Relaxed point defects in Th6Pt4Sn3 (I4/mcm)

Each is one defect in a periodic cell, named by the atoms that it adds and removes. Nearby atoms may have rearranged, and its site needn't be the most stable one. Unless it was free, the lattice is the bulk crystal's, which may come from another functional.

One interstitial H atom (HPt8Sn6Th12), relaxed in r2SCAN with the lattice free:
27
Lattice="-7.8953 0 0 3.9477 3.9477 10.8691 15.7907 15.7907 21.7381" pbc="T T T"
Pt -2.932 1.027 1.957
Th -1.323 2.636 3.808
Th 1.312 2.636 7.072
Sn 3.942 3.953 8.913
Pt 1.014 4.973 8.933
Th -1.385 5.332 10.882
Th 2.563 6.522 10.867
Pt 4.962 6.881 12.816
Sn 7.89 7.901 12.836
Pt 2.922 8.921 12.816
Th 5.259 9.218 14.677
Th 9.205 10.533 14.723
Sn 7.89 7.901 16.309
Th 2.625 9.218 17.941
Th 6.574 10.533 17.895
Pt 8.911 10.827 19.792
Sn 11.837 11.848 19.782
Pt 6.868 12.87 19.792
Th 9.269 13.227 21.736
Th 13.216 14.417 21.751
Pt 10.816 14.775 23.695
Sn 15.785 15.796 23.705
Th 10.522 17.111 25.592
H 11.837 15.796 27.178
Sn 15.785 15.796 27.178
Th 13.153 17.111 28.764
Pt 14.765 18.724 30.671
